Relaxed structures: Ba(110) on CaF2(111) (fluorite structure)

The metal film is strained to fit the substrate, and the learned potential PET-MAD placed it. DFT then relaxed the substrate's upper half and the film's two nearest planes, with the rest of the film rigid.

The strained film alone (32 Ba atoms), relaxed in r2SCAN+rVV10:
32
Lattice="7.6596 6.6334 0 -9.5745 9.9501 0 0 0 32.3821" pbc="T T F"
Ba -6.726 11.235 16.248
Ba -1.452 2.177 16.253
Ba 2.508 5.452 16.258
Ba -1.806 6.344 16.252
Ba -6.129 7.11 16.255
Ba 1.905 9.583 16.258
Ba -2.405 10.484 16.257
Ba -2.765 14.631 16.256
Ba 0.527 3.81 19.7
Ba -3.778 4.641 19.695
Ba 4.362 7.131 19.718
Ba 0.056 7.958 19.719
Ba -4.255 8.787 19.717
Ba -8.568 9.616 19.726
Ba -0.425 12.105 19.702
Ba -4.737 12.935 19.685
Ba -1.374 2.149 23.27
Ba 2.456 5.465 23.27
Ba -1.853 6.295 23.27
Ba -6.161 7.124 23.27
Ba 1.977 9.611 23.27
Ba -2.332 10.44 23.27
Ba -6.64 11.27 23.27
Ba -2.81 14.586 23.27
Ba 0.541 3.807 26.812
Ba -3.768 4.636 26.812
Ba 4.37 7.124 26.812
Ba 0.062 7.953 26.812
Ba -4.246 8.782 26.812
Ba -8.555 9.611 26.812
Ba -0.417 12.099 26.812
Ba -4.725 12.928 26.812

The substrate's slab alone (33 Ca and 66 F atoms), relaxed in r2SCAN+rVV10:
99
Lattice="7.6596 6.6334 0 -9.5745 9.9501 0 0 0 32.3821" pbc="T T F"
F 0.005 2.212 5.5
F -1.91 5.528 5.5
F 1.919 5.528 5.5
F 5.749 5.528 5.5
F -7.655 8.845 5.5
F -3.825 8.845 5.5
F 0.005 8.845 5.5
F 3.834 8.845 5.5
F -5.74 12.162 5.5
F -1.91 12.162 5.5
F 1.919 12.162 5.5
Ca -3.829 4.42 6.313
Ca 0.001 4.42 6.313
Ca 3.831 4.421 6.313
Ca -5.743 7.737 6.313
Ca -1.914 7.737 6.313
Ca 1.916 7.737 6.313
Ca 5.746 7.737 6.313
Ca -7.658 11.054 6.313
Ca -3.829 11.054 6.313
Ca 0.001 11.054 6.313
Ca -1.914 14.371 6.313
F -1.912 3.316 7.116
F 1.917 3.316 7.116
F -3.827 6.633 7.116
F 0.002 6.633 7.116
F 3.832 6.633 7.116
F -9.572 9.95 7.116
F -5.742 9.95 7.116
F -1.912 9.95 7.116
F 1.917 9.95 7.116
F -3.827 13.267 7.116
F 0.002 13.267 7.116
F -3.829 4.422 8.659
F 0.001 4.422 8.659
F 3.83 4.422 8.659
F -5.744 7.739 8.659
F -1.914 7.739 8.659
F 1.916 7.739 8.659
F 5.745 7.739 8.659
F -7.659 11.056 8.659
F -3.829 11.056 8.659
F 0.001 11.056 8.659
F -1.914 14.372 8.659
Ca 0 0 9.454
Ca -1.915 3.317 9.454
Ca 1.915 3.317 9.454
Ca -3.83 6.633 9.454
Ca 0 6.633 9.454
Ca 3.83 6.633 9.454
Ca -5.745 9.95 9.454
Ca -1.915 9.95 9.454
Ca 1.915 9.95 9.454
Ca -3.83 13.267 9.454
Ca 0 13.267 9.454
F 0 2.211 10.252
F -1.915 5.528 10.252
F 1.915 5.528 10.252
F 5.745 5.528 10.252
F -7.66 8.845 10.252
F -3.83 8.845 10.252
F 0 8.845 10.252
F 3.83 8.845 10.252
F -5.745 12.161 10.252
F -1.915 12.161 10.252
F 1.915 12.161 10.252
F -1.917 3.314 11.797
F 1.913 3.314 11.797
F -3.831 6.631 11.797
F -0.002 6.631 11.797
F 3.828 6.631 11.797
F 7.658 6.631 11.797
F -5.746 9.947 11.797
F -1.917 9.948 11.797
F 1.913 9.947 11.797
F -3.832 13.264 11.797
F -0.002 13.264 11.797
Ca -0.004 2.21 12.597
Ca -1.919 5.526 12.597
Ca 1.91 5.526 12.597
Ca 5.74 5.526 12.597
Ca -7.664 8.843 12.597
Ca -3.834 8.843 12.597
Ca -0.004 8.843 12.597
Ca 3.825 8.843 12.597
Ca -5.749 12.16 12.597
Ca -1.919 12.16 12.597
Ca 1.91 12.16 12.597
F -3.833 4.42 13.413
F -0.004 4.42 13.413
F 3.826 4.42 13.413
F -5.748 7.736 13.413
F -1.919 7.736 13.413
F 1.911 7.736 13.413
F 5.741 7.736 13.413
F -7.663 11.053 13.413
F -3.833 11.053 13.413
F -0.004 11.053 13.413
F -1.919 14.37 13.413

The strained film alone (32 Ba atoms), relaxed in r2SCAN+rVV10:
32
Lattice="7.6596 6.6334 0 -9.5745 9.9501 0 0 0 32.3821" pbc="T T F"
Ba -1.432 2.126 15.651
Ba 2.398 5.443 15.651
Ba -1.91 6.271 15.651
Ba -6.219 7.101 15.651
Ba 1.92 9.588 15.651
Ba -2.389 10.418 15.651
Ba -6.697 11.246 15.651
Ba -2.867 14.563 15.651
Ba 0.481 3.786 19.101
Ba -3.827 4.616 19.1
Ba 4.311 7.103 19.1
Ba 0.003 7.932 19.1
Ba -4.306 8.761 19.101
Ba -8.614 9.591 19.1
Ba -0.476 12.078 19.1
Ba -4.785 12.907 19.1
Ba -1.438 2.131 22.657
Ba 2.392 5.448 22.657
Ba -1.917 6.277 22.657
Ba -6.225 7.106 22.657
Ba 1.913 9.593 22.657
Ba -2.395 10.423 22.657
Ba -6.704 11.252 22.657
Ba -2.874 14.569 22.657
Ba 0.477 3.789 26.199
Ba -3.832 4.618 26.199
Ba 4.307 7.106 26.199
Ba -0.002 7.935 26.199
Ba -4.31 8.764 26.199
Ba -8.619 9.593 26.199
Ba -0.48 12.081 26.199
Ba -4.789 12.91 26.199
